Relaxed structures: R32 Ni3S2(10-11) on Fd-3m LaMg2(110)

10 cells of Ni3S2(10-11) on 3 of LaMg2(110), with [1-321] along [001]; the film is strained by +2.9% and −2.2% in the plane and −0.1% along its normal. The learned potential PET-MAD placed the film on the substrate, for up to three pairs of terminations. DFT then relaxed up to 6 Å on each side of the interface, with the rest of the substrate held and the rest of the film rigid, and the same atoms of each slab alone.

The interface (24 La, 48 Mg, 90 Ni and 60 S atoms), relaxed in r2SCAN+rVV10:
222
Lattice="0 8.7588 0 -18.5803 0 0 0 0 36" pbc="T T F"
Mg -12.389 3.549 6.559
Mg -6.196 3.549 6.559
Mg -0.003 3.549 6.559
Mg -17.044 1.199 7.997
Mg -13.937 1.201 7.999
Mg -10.851 1.199 7.997
Mg -7.743 1.201 7.999
Mg -4.658 1.199 7.997
Mg -1.55 1.201 7.999
La -15.489 4.404 8.02
La -9.296 4.404 8.02
La -3.102 4.404 8.02
La -18.577 6.64 8.108
La -12.383 6.64 8.108
La -6.19 6.64 8.108
Mg -15.483 7.663 9.395
Mg -9.289 7.663 9.395
Mg -3.096 7.663 9.395
Mg -12.388 3.361 9.528
Mg -6.195 3.361 9.528
Mg -0.001 3.361 9.528
La -12.39 8.706 10.93
La -6.197 8.706 10.93
La -0.003 8.706 10.93
La -15.488 2.219 11.02
La -9.295 2.219 11.02
La -3.101 2.219 11.02
Mg -17.022 5.491 11.042
Mg -13.942 5.498 11.041
Mg -10.829 5.491 11.042
Mg -7.748 5.498 11.041
Mg -4.635 5.491 11.042
Mg -1.555 5.498 11.041
Mg -12.387 3.285 12.546
Mg -6.193 3.285 12.546
Mg 0 3.285 12.546
Mg -15.484 7.664 12.546
Mg -9.29 7.664 12.546
Mg -3.097 7.664 12.546
Mg -1.493 1.003 14.044
Mg -7.772 1.115 14.008
Mg -10.858 1.11 14.086
Mg -4.627 1.095 14.104
Mg -13.917 1.192 14.129
La -3.055 4.353 14.109
La -9.292 4.52 14.145
La -12.276 6.451 14.087
La -6.264 6.54 14.06
Mg -17.014 1.05 14.334
La -15.625 4.388 14.269
La -18.471 6.513 14.305
Mg -15.22 7.614 15.307
Mg -6.228 3.284 15.494
Mg -0.048 3.225 15.63
Mg -9.412 7.686 15.608
Mg -3.08 7.663 15.614
Mg -12.302 3.279 15.756
Mg -4.83 5.56 16.85
La -6.366 8.479 16.865
La -9.178 2.423 17.099
Mg -13.954 5.425 17.068
La -12.507 8.624 17.187
Mg -1.674 5.475 17.286
Mg -10.878 5.522 17.456
S -1.625 2.949 17.591
Mg -16.939 4.625 17.696
Mg -16.417 7.412 17.722
Mg -7.685 5.448 17.788
La -0.5 0.267 17.906
La -14.698 2.12 18.076
La -4.562 2.445 18.413
Mg -9.284 8.419 18.443
Ni -11.835 3.229 18.463
Mg -3.39 7.88 18.628
S -3.745 5.315 19.037
S -18.456 6.223 18.993
Ni -7.439 1.008 19.408
S -11.32 1.255 19.381
Ni -2.188 1.726 19.355
S -7.534 3.162 19.431
Ni -0.598 3.972 19.426
Ni -9.516 4.224 19.394
Ni -14.89 6.034 19.382
Ni -5.651 6.227 19.39
S -14.855 8.253 19.413
S -13.298 4.533 19.459
Ni -11.351 7.614 19.514
Ni -16.771 0.691 19.562
S -17.005 2.864 19.551
S -5.704 8.465 19.59
S -9.555 6.349 19.677
Ni -1.847 6.305 19.952
Ni -7.617 7.373 20.305
Ni -13.112 0.313 20.375
Ni -9.484 2.003 20.388
Ni -16.852 7.161 20.376
Ni -15.11 3.75 20.478
Ni -5.741 3.907 20.535
Ni -2.912 4.032 20.472
Ni -11.458 5.354 20.479
Ni -3.933 0.399 20.705
Ni -0.07 1.866 20.673
Ni -1.449 8.651 20.852
S -17.875 0 21.453
Ni -15.39 0.202 21.522
S -8.51 0.349 21.487
S -14.082 2.002 21.501
Ni -11.795 2.063 21.485
S -4.712 2.256 21.516
Ni -17.376 3.838 21.533
Ni -8.099 3.869 21.506
S -15.954 5.549 21.523
Ni -13.685 5.53 21.542
S -6.677 5.685 21.467
S -12.25 7.251 21.526
S -2.987 7.337 21.546
Ni -6.25 0.457 21.587
S -10.378 3.733 21.552
S -1.05 3.687 21.569
Ni -4.388 5.654 21.556
Ni -9.934 7.317 21.588
Ni -2.441 2.034 21.697
Ni -16.984 0.698 23.422
Ni -7.678 0.771 23.523
S -11.399 1.189 23.541
Ni -13.232 2.486 23.495
S -16.976 2.917 23.546
S -7.68 2.969 23.531
Ni -9.517 4.249 23.514
Ni -0.224 4.274 23.514
S -3.973 4.735 23.545
Ni -15.097 5.992 23.522
Ni -5.819 6.04 23.507
Ni -11.389 7.749 23.519
Ni -2.045 7.732 23.499
S -5.835 8.239 23.544
S -2.09 1.146 23.625
Ni -3.943 2.535 23.567
S -13.253 4.685 23.561
S -9.533 6.445 23.567
S -0.252 6.452 23.597
S -15.111 8.186 23.564
Ni -13.258 0.26 24.54
Ni -3.968 0.26 24.54
Ni -9.542 2.012 24.54
Ni -0.252 2.012 24.54
Ni -15.116 3.764 24.54
Ni -5.826 3.764 24.54
Ni -11.4 5.516 24.54
Ni -2.11 5.516 24.54
Ni -16.974 7.267 24.54
Ni -7.684 7.267 24.54
S -17.871 0.286 25.526
S -8.581 0.286 25.526
S -14.155 2.037 25.526
S -4.864 2.037 25.526
S -10.439 3.789 25.526
S -1.148 3.789 25.526
S -16.013 5.541 25.526
S -6.723 5.541 25.526
S -12.297 7.293 25.526
S -3.006 7.293 25.526
Ni -15.562 0.309 25.555
Ni -6.272 0.309 25.555
Ni -11.847 2.061 25.555
Ni -2.556 2.061 25.555
Ni -17.421 3.813 25.555
Ni -8.13 3.813 25.555
Ni -13.704 5.565 25.555
Ni -4.414 5.565 25.555
Ni -9.989 7.317 25.555
Ni -0.698 7.317 25.555
Ni -17.023 0.758 27.491
Ni -7.733 0.758 27.491
Ni -13.307 2.51 27.491
Ni -4.017 2.51 27.491
Ni -9.591 4.261 27.491
Ni -0.301 4.261 27.491
Ni -15.165 6.013 27.491
Ni -5.875 6.013 27.491
Ni -11.449 7.765 27.491
Ni -2.159 7.765 27.491
S -11.422 1.205 27.558
S -2.132 1.205 27.558
S -16.997 2.957 27.558
S -7.706 2.957 27.558
S -13.28 4.709 27.558
S -3.99 4.709 27.558
S -9.565 6.46 27.558
S -0.274 6.46 27.558
S -15.139 8.212 27.558
S -5.848 8.212 27.558
Ni -13.242 0.279 28.592
Ni -3.951 0.279 28.592
Ni -9.525 2.031 28.592
Ni -0.235 2.031 28.592
Ni -15.1 3.783 28.592
Ni -5.809 3.783 28.592
Ni -11.384 5.534 28.592
Ni -2.093 5.534 28.592
Ni -16.958 7.286 28.592
Ni -7.668 7.286 28.592
Ni -15.57 0.494 29.427
Ni -6.28 0.494 29.427
Ni -11.854 2.246 29.427
Ni -2.564 2.246 29.427
Ni -17.428 3.997 29.427
Ni -8.138 3.997 29.427
Ni -13.712 5.749 29.427
Ni -4.422 5.749 29.427
Ni -9.996 7.501 29.427
Ni -0.706 7.501 29.427
S -17.78 0.314 29.594
S -8.49 0.314 29.594
S -14.064 2.066 29.594
S -4.774 2.066 29.594
S -10.348 3.818 29.594
S -1.058 3.818 29.594
S -15.922 5.57 29.594
S -6.632 5.57 29.594
S -12.206 7.321 29.594
S -2.916 7.321 29.594

The strained slab of R32 Ni3S2(10-11) alone (90 Ni and 60 S atoms), relaxed in r2SCAN+rVV10:
150
Lattice="0 8.7588 0 -18.5803 0 0 0 0 24" pbc="T T F"
S -11.437 1.32 6.939
S -2.147 1.32 6.939
S -17.012 3.072 6.939
S -7.721 3.071 6.939
S -13.295 4.823 6.939
S -4.005 4.823 6.939
S -9.579 6.575 6.939
S -0.289 6.575 6.939
S -15.154 8.327 6.939
S -5.864 8.327 6.939
Ni -16.849 0.929 7.091
Ni -7.559 0.929 7.091
Ni -13.133 2.681 7.092
Ni -3.843 2.681 7.092
Ni -9.417 4.433 7.092
Ni -0.127 4.433 7.092
Ni -14.991 6.185 7.091
Ni -5.701 6.184 7.091
Ni -11.275 7.936 7.092
Ni -1.985 7.936 7.092
Ni -9.53 2.094 7.95
Ni -16.962 7.349 7.95
Ni -13.246 0.342 7.95
Ni -3.956 0.342 7.95
Ni -0.24 2.094 7.95
Ni -15.104 3.846 7.95
Ni -5.814 3.846 7.95
Ni -11.388 5.598 7.95
Ni -2.098 5.598 7.95
Ni -7.672 7.349 7.95
Ni -15.495 0.349 9.026
Ni -6.205 0.349 9.027
S -17.844 0.353 8.978
S -8.554 0.353 8.978
S -14.128 2.105 8.978
Ni -11.779 2.101 9.027
S -4.838 2.105 8.978
Ni -2.489 2.101 9.027
Ni -17.353 3.853 9.026
S -10.412 3.856 8.978
Ni -8.063 3.853 9.026
S -1.122 3.856 8.978
S -15.986 5.608 8.978
Ni -13.637 5.604 9.026
S -6.696 5.608 8.978
Ni -4.347 5.604 9.027
S -12.27 7.36 8.978
Ni -9.921 7.356 9.027
S -2.98 7.36 8.978
Ni -0.63 7.356 9.026
Ni -16.951 0.796 10.963
Ni -7.661 0.796 10.963
S -11.388 1.24 11.013
S -2.098 1.24 11.013
Ni -13.235 2.547 10.963
Ni -3.945 2.547 10.963
S -16.962 2.992 11.013
S -7.672 2.992 11.013
Ni -9.519 4.299 10.963
Ni -0.229 4.299 10.963
S -13.246 4.743 11.013
S -3.956 4.743 11.013
Ni -15.093 6.051 10.963
Ni -5.803 6.051 10.963
S -9.53 6.495 11.013
S -0.239 6.495 11.013
Ni -11.377 7.803 10.963
Ni -2.087 7.803 10.963
S -15.104 8.247 11.013
S -5.814 8.247 11.013
Ni -13.252 0.305 11.992
Ni -3.962 0.305 11.992
Ni -9.536 2.057 11.992
Ni -0.246 2.057 11.992
Ni -15.11 3.808 11.992
Ni -5.82 3.808 11.992
Ni -11.394 5.56 11.992
Ni -2.104 5.56 11.992
Ni -16.968 7.312 11.992
Ni -7.678 7.312 11.992
S -17.865 0.33 12.978
S -8.575 0.33 12.978
Ni -15.557 0.354 13.008
Ni -6.267 0.354 13.008
S -14.149 2.082 12.978
Ni -11.841 2.106 13.008
S -4.859 2.082 12.978
Ni -2.551 2.106 13.008
S -10.433 3.834 12.978
S -1.143 3.834 12.978
Ni -17.415 3.858 13.008
Ni -8.125 3.858 13.008
S -16.007 5.586 12.978
Ni -13.699 5.61 13.008
S -6.717 5.586 12.978
Ni -4.409 5.61 13.008
S -12.291 7.338 12.978
S -3.001 7.338 12.978
Ni -9.983 7.361 13.008
Ni -0.693 7.361 13.008
Ni -17.018 0.803 14.943
Ni -7.728 0.803 14.943
Ni -13.302 2.554 14.943
Ni -4.011 2.554 14.943
Ni -9.586 4.306 14.943
Ni -0.295 4.306 14.943
Ni -15.16 6.058 14.943
Ni -5.87 6.058 14.943
Ni -11.444 7.81 14.943
Ni -2.154 7.81 14.943
S -11.417 1.25 15.011
S -2.127 1.25 15.011
S -16.991 3.002 15.011
S -7.701 3.002 15.011
S -13.275 4.753 15.011
S -3.985 4.753 15.011
S -9.559 6.505 15.011
S -0.269 6.505 15.011
S -15.133 8.257 15.011
S -5.843 8.257 15.011
Ni -13.236 0.324 16.044
Ni -3.946 0.324 16.044
Ni -9.52 2.076 16.044
Ni -0.23 2.076 16.044
Ni -15.094 3.828 16.044
Ni -5.804 3.828 16.044
Ni -11.378 5.579 16.044
Ni -2.088 5.579 16.044
Ni -16.952 7.331 16.044
Ni -7.662 7.331 16.044
Ni -15.564 0.539 16.879
Ni -6.274 0.539 16.879
Ni -11.848 2.29 16.879
Ni -2.558 2.29 16.879
Ni -17.422 4.042 16.879
Ni -8.132 4.042 16.879
Ni -13.706 5.794 16.879
Ni -4.416 5.794 16.879
Ni -9.99 7.546 16.879
Ni -0.7 7.546 16.879
S -17.774 0.359 17.046
S -8.484 0.359 17.046
S -14.058 2.111 17.046
S -4.768 2.111 17.046
S -10.342 3.863 17.046
S -1.052 3.863 17.046
S -15.916 5.614 17.046
S -6.626 5.614 17.046
S -12.2 7.366 17.046
S -2.91 7.366 17.046

The interface (24 La, 48 Mg, 90 Ni and 60 S atoms), relaxed in r2SCAN+rVV10:
222
Lattice="0 8.7588 0 -18.5803 0 0 0 0 35.84" pbc="T T F"
Mg -12.39 3.425 6.53
Mg -6.197 3.425 6.53
Mg -0.003 3.425 6.53
Mg -15.481 7.51 6.526
Mg -9.288 7.51 6.526
Mg -3.094 7.51 6.526
Mg -17.038 1.086 7.975
Mg -13.94 1.092 7.98
Mg -10.844 1.086 7.975
Mg -7.747 1.092 7.98
Mg -4.651 1.086 7.975
Mg -1.553 1.092 7.98
La -15.493 4.386 8.009
La -9.3 4.386 8.009
La -3.107 4.386 8.009
La -18.574 6.554 8.008
La -12.38 6.554 8.008
La -6.187 6.554 8.008
Mg -12.387 3.299 9.526
Mg -6.194 3.299 9.526
Mg 0 3.299 9.526
Mg -15.483 7.641 9.522
Mg -9.29 7.641 9.522
Mg -3.097 7.641 9.522
La -15.482 2.196 11.032
La -9.289 2.196 11.032
La -3.095 2.196 11.032
La -12.393 8.752 11.037
La -6.199 8.752 11.037
La -0.006 8.752 11.037
Mg -17.03 5.472 11.056
Mg -13.935 5.475 11.056
Mg -10.837 5.472 11.056
Mg -7.742 5.475 11.056
Mg -4.643 5.472 11.056
Mg -1.548 5.475 11.056
Mg -12.367 3.251 12.557
Mg -6.21 3.302 12.629
Mg -15.485 7.67 12.56
Mg -3.131 7.712 12.607
Mg -18.575 3.313 12.652
Mg -9.249 7.671 12.651
La -0.072 6.64 13.984
Mg -10.878 0.993 14.13
Mg -13.99 1.075 14.058
Mg -1.514 1.135 14.14
La -3.137 4.48 14.117
Mg -17.047 1.13 14.157
Mg -4.608 1.211 14.22
La -15.441 4.443 14.16
La -9.252 4.409 14.194
La -12.376 6.409 14.182
La -6.161 6.66 14.218
Mg -7.736 1.157 14.318
Mg -12.453 3.213 15.53
Mg -15.714 7.516 15.475
Mg -6.168 3.543 15.676
Mg -3.054 7.768 15.706
Mg -18.372 3.383 15.759
Mg -9.226 7.616 15.767
Mg -1.46 5.537 16.942
La -12.89 8.415 17.043
Mg -10.894 5.369 17.094
La -2.649 2.489 17.198
La -15.406 2.183 17.322
La -9.859 1.888 17.379
Mg -13.871 5.329 17.369
Mg -4.46 5.761 17.423
Mg -7.805 5.392 17.528
La -0.067 8.52 17.523
La -5.848 0.658 17.555
Mg -16.878 5.46 17.558
S -15.62 8.021 17.901
Ni -0.188 3.567 18.425
Ni -2.21 6.957 19.122
S -2.344 0.377 19.199
S -13.489 3.682 19.212
S -4.208 3.838 19.207
S -0.368 5.703 19.18
Ni -11.639 6.838 19.216
S -11.447 0.296 19.322
Ni -13.275 1.562 19.286
S -7.799 2.03 19.306
S -17.259 2.303 19.329
S -9.761 5.679 19.271
S -6.069 7.236 19.256
Ni -7.886 8.591 19.295
Ni -16.902 0.131 19.441
Ni -4.108 1.668 19.401
Ni -9.553 3.536 19.361
Ni -5.982 5.104 19.374
Ni -14.95 6.627 19.366
Ni -2.202 4.607 20.006
Ni -0.473 1.29 20.144
Ni -11.65 4.568 20.168
Ni -4.176 8.081 20.209
Ni -9.687 1.143 20.316
Ni -6.009 2.834 20.323
Ni -15.293 2.859 20.299
Ni -7.901 6.305 20.291
Ni -17.157 6.431 20.263
Ni -13.334 8.125 20.329
Ni -13.998 4.857 21.088
S -16.172 4.748 21.224
S -3.128 6.367 21.191
S -14.294 1.076 21.29
S -5.046 1.083 21.345
Ni -2.677 1.155 21.341
S -10.612 2.932 21.312
Ni -17.64 3.049 21.312
S -1.355 2.963 21.296
Ni -4.507 4.62 21.308
S -12.474 6.391 21.3
Ni -10.211 6.387 21.317
Ni -0.874 6.466 21.266
S -8.766 8.109 21.336
Ni -6.449 8.117 21.314
S -17.984 8.221 21.252
Ni -11.955 1.185 21.368
Ni -8.275 2.887 21.372
S -6.913 4.604 21.358
Ni -15.634 8.117 21.376
Ni -2.298 6.83 23.248
S -11.598 0.276 23.341
S -2.293 0.263 23.322
Ni -13.446 1.598 23.274
Ni -4.141 1.574 23.289
S -7.882 2.007 23.346
S -17.191 2.061 23.302
Ni -9.727 3.341 23.291
Ni -0.455 3.368 23.28
S -13.485 3.809 23.282
S -4.15 3.776 23.32
Ni -15.296 5.097 23.252
Ni -5.986 5.08 23.281
S -9.747 5.537 23.327
S -0.455 5.569 23.291
Ni -11.597 6.834 23.284
S -15.313 7.284 23.349
S -6.011 7.275 23.322
Ni -17.158 8.613 23.287
Ni -7.862 8.574 23.29
Ni -9.743 1.097 24.304
Ni -0.453 1.097 24.304
Ni -15.318 2.849 24.304
Ni -6.027 2.849 24.304
Ni -11.602 4.601 24.304
Ni -2.311 4.601 24.304
Ni -17.176 6.353 24.304
Ni -7.886 6.353 24.304
Ni -13.46 8.104 24.304
Ni -4.169 8.104 24.304
S -14.356 1.123 25.29
Ni -12.048 1.147 25.32
S -5.066 1.123 25.29
Ni -2.758 1.147 25.32
Ni -17.622 2.898 25.32
S -10.64 2.874 25.29
Ni -8.332 2.898 25.32
S -1.35 2.874 25.29
S -16.214 4.626 25.29
Ni -13.906 4.65 25.32
S -6.924 4.626 25.29
Ni -4.616 4.65 25.32
S -12.498 6.378 25.29
Ni -10.19 6.402 25.32
S -3.208 6.378 25.29
Ni -0.9 6.402 25.32
S -18.072 8.13 25.29
S -8.782 8.13 25.29
Ni -15.764 8.154 25.32
Ni -6.474 8.154 25.32
S -11.624 0.29 27.322
S -2.334 0.29 27.322
Ni -13.509 1.595 27.255
Ni -4.219 1.595 27.255
S -17.198 2.042 27.322
S -7.908 2.042 27.322
Ni -9.793 3.347 27.255
Ni -0.503 3.347 27.255
S -13.482 3.794 27.322
S -4.192 3.794 27.322
Ni -15.367 5.098 27.255
Ni -6.077 5.098 27.255
S -9.766 5.546 27.322
S -0.476 5.546 27.322
Ni -11.651 6.85 27.255
Ni -2.361 6.85 27.255
S -15.34 7.297 27.322
S -6.05 7.297 27.322
Ni -17.225 8.602 27.255
Ni -7.935 8.602 27.255
Ni -9.727 1.116 28.356
Ni -0.437 1.116 28.356
Ni -15.301 2.868 28.356
Ni -6.011 2.868 28.356
Ni -11.585 4.62 28.356
Ni -2.295 4.62 28.356
Ni -17.159 6.371 28.356
Ni -7.869 6.371 28.356
Ni -13.443 8.123 28.356
Ni -4.153 8.123 28.356
Ni -12.055 1.331 29.191
Ni -2.765 1.331 29.191
Ni -17.629 3.083 29.191
Ni -8.339 3.083 29.191
Ni -13.913 4.834 29.191
Ni -4.623 4.834 29.191
Ni -10.197 6.586 29.191
Ni -0.907 6.586 29.191
Ni -15.771 8.338 29.191
Ni -6.481 8.338 29.191
S -14.265 1.151 29.358
S -4.975 1.151 29.358
S -10.549 2.903 29.358
S -1.259 2.903 29.358
S -16.123 4.655 29.358
S -6.833 4.655 29.358
S -12.407 6.407 29.358
S -3.117 6.407 29.358
S -17.981 8.158 29.358
S -8.691 8.158 29.358

The interface (24 La, 48 Mg, 90 Ni and 60 S atoms), relaxed in r2SCAN+rVV10:
222
Lattice="0 8.7588 0 -18.5803 0 0 0 0 35.84" pbc="T T F"
Mg -17.034 5.476 7.119
Mg -13.941 5.47 7.117
Mg -10.84 5.476 7.119
Mg -7.747 5.47 7.117
Mg -4.647 5.476 7.119
Mg -1.554 5.47 7.117
La -15.48 2.269 7.222
La -9.287 2.269 7.222
La -3.093 2.269 7.222
La -12.392 8.668 7.227
La -6.198 8.668 7.227
La -0.005 8.668 7.227
Mg -12.386 3.209 8.444
Mg -6.192 3.209 8.444
Mg 0.001 3.209 8.444
Mg -15.483 7.732 8.449
Mg -9.289 7.732 8.449
Mg -3.096 7.732 8.449
La -15.488 4.299 9.965
La -9.294 4.299 9.965
La -3.101 4.299 9.965
La -12.39 6.649 9.96
La -6.197 6.649 9.96
La -0.003 6.649 9.96
Mg -17.031 1.097 10.082
Mg -13.932 1.092 10.083
Mg -10.838 1.097 10.082
Mg -7.739 1.092 10.083
Mg -4.644 1.097 10.082
Mg -1.545 1.092 10.083
Mg -12.387 3.285 11.551
Mg -6.193 3.285 11.551
Mg 0 3.285 11.551
Mg -15.484 7.664 11.551
Mg -9.29 7.664 11.551
Mg -3.097 7.664 11.551
Mg -4.682 5.468 12.912
La -3.142 2.111 13.004
Mg -7.741 5.415 13.001
Mg -10.831 5.494 13.049
Mg -1.5 5.506 12.964
Mg -17.002 5.511 13.072
La -18.562 0.066 13.185
La -6.142 0.09 13.162
La -12.355 0.154 13.183
La -9.376 2.04 13.167
La -15.457 2.15 13.176
Mg -13.915 5.561 13.153
Mg 0 3.291 14.531
Mg -3.138 7.639 14.496
Mg -6.231 3.165 14.646
Mg -12.373 3.367 14.586
Mg -9.159 7.596 14.584
Mg -15.418 7.775 14.726
La -3.192 4.091 15.645
La -9.201 4.116 16.017
La -6.072 6.377 16.046
La -0.025 6.741 16.104
Mg -7.748 0.948 16.238
Mg -1.682 0.922 16.166
La -12.104 6.935 16.196
Mg -17.027 1.217 16.3
La -15.652 4.597 16.333
Mg -4.705 0.861 16.463
Mg -13.817 1.483 16.46
Mg -10.675 1.209 16.945
Mg -0.564 3.394 17.33
Mg -3.165 7.01 17.263
Mg -12.184 4.061 17.371
Mg -8.853 7.023 17.466
Mg -14.753 7.843 17.804
Mg -6.082 3.435 17.908
S -2.939 2.482 17.951
S -17.755 5.174 18.236
S -14.009 5.575 18.395
Ni -8.682 2.143 18.535
Ni -3.611 4.593 18.452
Ni -12.577 0.174 18.558
S -6.829 0.966 18.643
Ni -10.621 5.582 18.646
Ni -3.146 0.5 18.719
S -16.486 0.61 18.716
Ni -14.325 3.46 18.656
S -8.778 4.346 18.728
Ni -1.28 5.707 18.726
Ni -16.919 7.157 18.658
Ni -6.828 7.596 18.736
S -10.76 7.783 18.722
S -1.334 7.984 18.676
S -5.143 6.102 18.761
S -12.532 2.247 18.91
Ni -17.848 3.38 19.461
Ni -14.496 1.306 19.642
Ni -10.65 3.291 19.573
Ni -1.704 3.326 19.625
Ni -16.004 5.004 19.58
Ni -6.983 5.234 19.624
Ni -12.616 6.711 19.616
Ni -8.864 8.655 19.643
Ni -5.086 1.683 19.716
Ni -3.231 6.904 19.782
Ni -18.256 8.727 19.851
S -9.709 1.625 20.694
Ni -16.71 1.651 20.742
Ni -7.447 1.688 20.712
S -0.416 1.852 20.674
S -15.269 3.285 20.707
S -6.007 3.444 20.683
S -11.541 5.066 20.713
Ni -9.262 5.195 20.74
S -7.867 6.989 20.73
Ni -11.186 8.6 20.732
S -4.128 8.724 20.72
Ni -1.865 0.026 20.8
Ni -12.975 3.278 20.783
Ni -3.808 3.578 20.783
S -2.278 5.159 20.755
S -17.096 6.772 20.821
Ni -14.872 6.831 20.769
Ni -5.546 6.971 20.793
S -13.469 8.466 20.755
Ni -0.044 5.188 20.857
Ni -12.592 0.31 22.714
Ni -3.296 0.367 22.737
S -7.024 0.807 22.748
Ni -18.15 2.11 22.719
Ni -8.869 2.092 22.709
S -3.328 2.572 22.746
Ni -14.439 3.819 22.714
Ni -10.716 5.583 22.715
Ni -7.002 7.367 22.734
S -1.446 7.822 22.749
S -16.317 0.777 22.764
S -12.587 2.5 22.79
Ni -5.183 3.851 22.752
S -18.174 4.297 22.793
S -8.87 4.292 22.753
Ni -1.443 5.615 22.772
S -14.441 6.007 22.781
S -5.163 6.046 22.773
Ni -16.263 7.343 22.759
S -10.74 7.783 22.764
Ni -14.458 1.603 23.754
Ni -5.168 1.603 23.754
Ni -10.742 3.354 23.754
Ni -1.452 3.354 23.754
Ni -16.316 5.106 23.754
Ni -7.026 5.106 23.754
Ni -12.6 6.858 23.754
Ni -3.31 6.858 23.754
Ni -18.174 8.61 23.754
Ni -8.884 8.61 23.754
S -9.78 1.628 24.74
S -0.49 1.628 24.74
S -15.354 3.38 24.74
S -6.064 3.38 24.74
S -11.638 5.131 24.74
S -2.348 5.131 24.74
S -17.212 6.883 24.74
S -7.922 6.883 24.74
S -13.496 8.635 24.74
S -4.206 8.635 24.74
Ni -16.762 1.652 24.77
Ni -7.472 1.652 24.77
Ni -13.046 3.404 24.77
Ni -3.756 3.404 24.77
Ni -9.33 5.155 24.77
Ni -0.04 5.155 24.77
Ni -14.904 6.907 24.77
Ni -5.614 6.907 24.77
Ni -11.188 8.659 24.77
Ni -1.898 8.659 24.77
Ni -12.649 0.348 26.705
Ni -3.359 0.348 26.705
Ni -18.223 2.1 26.705
Ni -8.933 2.1 26.705
Ni -14.507 3.852 26.705
Ni -5.217 3.852 26.705
Ni -10.791 5.604 26.705
Ni -1.501 5.604 26.705
Ni -16.365 7.356 26.705
Ni -7.075 7.356 26.705
S -16.338 0.796 26.772
S -7.048 0.796 26.772
S -12.622 2.547 26.772
S -3.332 2.547 26.772
S -18.196 4.299 26.772
S -8.906 4.299 26.772
S -14.48 6.051 26.772
S -5.19 6.051 26.772
S -10.764 7.803 26.772
S -1.474 7.803 26.772
Ni -14.441 1.621 27.806
Ni -5.151 1.621 27.806
Ni -10.725 3.373 27.806
Ni -1.435 3.373 27.806
Ni -16.299 5.125 27.806
Ni -7.009 5.125 27.806
Ni -12.583 6.877 27.806
Ni -3.293 6.877 27.806
Ni -18.157 8.629 27.806
Ni -8.867 8.629 27.806
Ni -11.195 0.085 28.641
Ni -1.905 0.085 28.641
Ni -16.77 1.836 28.641
Ni -7.479 1.836 28.641
Ni -13.053 3.588 28.641
Ni -3.763 3.588 28.641
Ni -9.338 5.34 28.641
Ni -0.047 5.34 28.641
Ni -14.912 7.092 28.641
Ni -5.621 7.092 28.641
S -9.69 1.657 28.808
S -0.399 1.657 28.808
S -15.264 3.409 28.808
S -5.973 3.409 28.808
S -11.547 5.16 28.808
S -2.257 5.16 28.808
S -17.122 6.912 28.808
S -7.831 6.912 28.808
S -13.405 8.664 28.808
S -4.115 8.664 28.808
